Relaxed structures: Co3Ni2

In Co3Ni2, every Ni atom was replaced by Ru or Pd. Each began in the structure of Co3Ni2, and the atoms and the lattice relaxed within its symmetry.

Co3Ni2 (P4/mmm), spin-polarized, relaxed in r2SCAN (our DFT code):
{"group": "P4/mmm", "cell": {"a": 2.447, "c": 17.84}, "sites": [["Co", "1a", 0, 0, 0], ["Co", "1d", 0.5, 0.5, 0.5], ["Co", "2g", 0, 0, 0.2006], ["Co", "2g", 0, 0, 0.401], ["Ni", "2h", 0.5, 0.5, 0.1004], ["Ni", "2h", 0.5, 0.5, 0.3008]]}

Co3Ni2 (P4/mmm), spin-polarized, relaxed in optB88-vdW (VASP):
{"group": "P4/mmm", "cell": {"a": 2.459, "c": 17.821}, "sites": [["Co", "1a", 0, 0, 0], ["Co", "1d", 0.5, 0.5, 0.5], ["Co", "2g", 0, 0, 0.2009], ["Co", "2g", 0, 0, 0.4016], ["Ni", "2h", 0.5, 0.5, 0.1003], ["Ni", "2h", 0.5, 0.5, 0.3007]]}

Co3Ni2 (P4/mmm), spin-polarized, relaxed in BEEF-vdW (VASP):
{"group": "P4/mmm", "cell": {"a": 2.475, "c": 17.995}, "sites": [["Co", "1a", 0, 0, 0], ["Co", "1d", 0.5, 0.5, 0.5], ["Co", "2g", 0, 0, 0.2008], ["Co", "2g", 0, 0, 0.4016], ["Ni", "2h", 0.5, 0.5, 0.1003], ["Ni", "2h", 0.5, 0.5, 0.3007]]}

Co3Ni2 (P4/mmm), spin-polarized, relaxed in r2SCAN+rVV10 (our DFT code):
{"group": "P4/mmm", "cell": {"a": 2.438, "c": 17.779}, "sites": [["Co", "1a", 0, 0, 0], ["Co", "1d", 0.5, 0.5, 0.5], ["Co", "2g", 0, 0, 0.2006], ["Co", "2g", 0, 0, 0.401], ["Ni", "2h", 0.5, 0.5, 0.1004], ["Ni", "2h", 0.5, 0.5, 0.3008]]}

Co3Ni2 (P4/mmm), spin-polarized, relaxed in HSE06 (our DFT code):
{"group": "P4/mmm", "cell": {"a": 2.48, "c": 18.128}, "sites": [["Co", "1a", 0, 0, 0], ["Co", "1d", 0.5, 0.5, 0.5], ["Co", "2g", 0, 0, 0.2001], ["Co", "2g", 0, 0, 0.4001], ["Ni", "2h", 0.5, 0.5, 0.0985], ["Ni", "2h", 0.5, 0.5, 0.3017]]}

Co3Ru2 (P4/mmm), spin-polarized, relaxed in PBEsol (our DFT code):
{"group": "P4/mmm", "cell": {"a": 2.554, "c": 17.619}, "sites": [["Co", "1a", 0, 0, 0], ["Co", "1d", 0.5, 0.5, 0.5], ["Co", "2g", 0, 0, 0.2034], ["Co", "2g", 0, 0, 0.4072], ["Ru", "2h", 0.5, 0.5, 0.1021], ["Ru", "2h", 0.5, 0.5, 0.3059]]}

Co3Ru2 (P4/mmm), spin-polarized, relaxed in BEEF-vdW (VASP) (doubtful):
{"group": "P4/mmm", "cell": {"a": 2.608, "c": 17.864}, "sites": [["Co", "1a", 0, 0, 0], ["Co", "1d", 0.5, 0.5, 0.5], ["Co", "2g", 0, 0, 0.2031], ["Co", "2g", 0, 0, 0.4075], ["Ru", "2h", 0.5, 0.5, 0.1014], ["Ru", "2h", 0.5, 0.5, 0.3045]]}

Co3Ru2 (P4/mmm), spin-polarized, relaxed in r2SCAN+rVV10 (our DFT code):
{"group": "P4/mmm", "cell": {"a": 2.588, "c": 17.624}, "sites": [["Co", "1a", 0, 0, 0], ["Co", "1d", 0.5, 0.5, 0.5], ["Co", "2g", 0, 0, 0.2024], ["Co", "2g", 0, 0, 0.4073], ["Ru", "2h", 0.5, 0.5, 0.1016], ["Ru", "2h", 0.5, 0.5, 0.3023]]}

Co3Pd2 (P4/mmm), spin-polarized, relaxed in PBEsol (our DFT code):
{"group": "P4/mmm", "cell": {"a": 2.609, "c": 18.011}, "sites": [["Co", "1a", 0, 0, 0], ["Co", "1d", 0.5, 0.5, 0.5], ["Co", "2g", 0, 0, 0.2062], ["Co", "2g", 0, 0, 0.4127], ["Pd", "2h", 0.5, 0.5, 0.1029], ["Pd", "2h", 0.5, 0.5, 0.3084]]}

Co3Pd2 (P4/mmm), spin-polarized, relaxed in optB88-vdW (VASP):
{"group": "P4/mmm", "cell": {"a": 2.644, "c": 18.221}, "sites": [["Co", "1a", 0, 0, 0], ["Co", "1d", 0.5, 0.5, 0.5], ["Co", "2g", 0, 0, 0.2066], ["Co", "2g", 0, 0, 0.4135], ["Pd", "2h", 0.5, 0.5, 0.1031], ["Pd", "2h", 0.5, 0.5, 0.309]]}

Co3Pd2 (P4/mmm), spin-polarized, relaxed in BEEF-vdW (VASP):
{"group": "P4/mmm", "cell": {"a": 2.667, "c": 18.389}, "sites": [["Co", "1a", 0, 0, 0], ["Co", "1d", 0.5, 0.5, 0.5], ["Co", "2g", 0, 0, 0.2069], ["Co", "2g", 0, 0, 0.4138], ["Pd", "2h", 0.5, 0.5, 0.1033], ["Pd", "2h", 0.5, 0.5, 0.3095]]}

Co3Pd2 (P4/mmm), spin-polarized, relaxed in r2SCAN+rVV10 (our DFT code):
{"group": "P4/mmm", "cell": {"a": 2.619, "c": 18.251}, "sites": [["Co", "1a", 0, 0, 0], ["Co", "1d", 0.5, 0.5, 0.5], ["Co", "2g", 0, 0, 0.2063], ["Co", "2g", 0, 0, 0.4125], ["Pd", "2h", 0.5, 0.5, 0.1031], ["Pd", "2h", 0.5, 0.5, 0.3091]]}

Co3Pd2 (P4/mmm), held on the lattice of Co3Ni2, spin-polarized, relaxed in r2SCAN (our DFT code):
{"group": "P4/mmm", "cell": {"a": 2.447, "c": 17.84}, "sites": [["Co", "1a", 0, 0, 0], ["Co", "1d", 0.5, 0.5, 0.5], ["Co", "2g", 0, 0, 0.2058], ["Co", "2g", 0, 0, 0.4117], ["Pd", "2h", 0.5, 0.5, 0.1028], ["Pd", "2h", 0.5, 0.5, 0.3083]]}

Co3Pd2 (P4/mmm), held on the lattice of Co3Ni2, spin-polarized, relaxed in PBEsol (our DFT code):
{"group": "P4/mmm", "cell": {"a": 2.433, "c": 17.575}, "sites": [["Co", "1a", 0, 0, 0], ["Co", "1d", 0.5, 0.5, 0.5], ["Co", "2g", 0, 0, 0.2056], ["Co", "2g", 0, 0, 0.4114], ["Pd", "2h", 0.5, 0.5, 0.1027], ["Pd", "2h", 0.5, 0.5, 0.308]]}

Co3Pd2 (P4/mmm), held on the lattice of Co3Ni2, spin-polarized, relaxed in BEEF-vdW (VASP):
{"group": "P4/mmm", "cell": {"a": 2.475, "c": 17.988}, "sites": [["Co", "1a", 0, 0, 0], ["Co", "1d", 0.5, 0.5, 0.5], ["Co", "2g", 0, 0, 0.2058], ["Co", "2g", 0, 0, 0.4117], ["Pd", "2h", 0.5, 0.5, 0.1028], ["Pd", "2h", 0.5, 0.5, 0.3083]]}

Co3Pd2 (P4/mmm), held on the lattice of Co3Ni2, spin-polarized, relaxed in r2SCAN+rVV10 (our DFT code):
{"group": "P4/mmm", "cell": {"a": 2.438, "c": 17.784}, "sites": [["Co", "1a", 0, 0, 0], ["Co", "1d", 0.5, 0.5, 0.5], ["Co", "2g", 0, 0, 0.2058], ["Co", "2g", 0, 0, 0.4117], ["Pd", "2h", 0.5, 0.5, 0.1028], ["Pd", "2h", 0.5, 0.5, 0.3083]]}

Co3Pd2 (P4/mmm), held on the lattice of Co3Ni2, spin-polarized, relaxed in HSE06 (our DFT code):
{"group": "P4/mmm", "cell": {"a": 2.481, "c": 18.11}, "sites": [["Co", "1a", 0, 0, 0], ["Co", "1d", 0.5, 0.5, 0.5], ["Co", "2g", 0, 0, 0.2061], ["Co", "2g", 0, 0, 0.4112], ["Pd", "2h", 0.5, 0.5, 0.1028], ["Pd", "2h", 0.5, 0.5, 0.309]]}
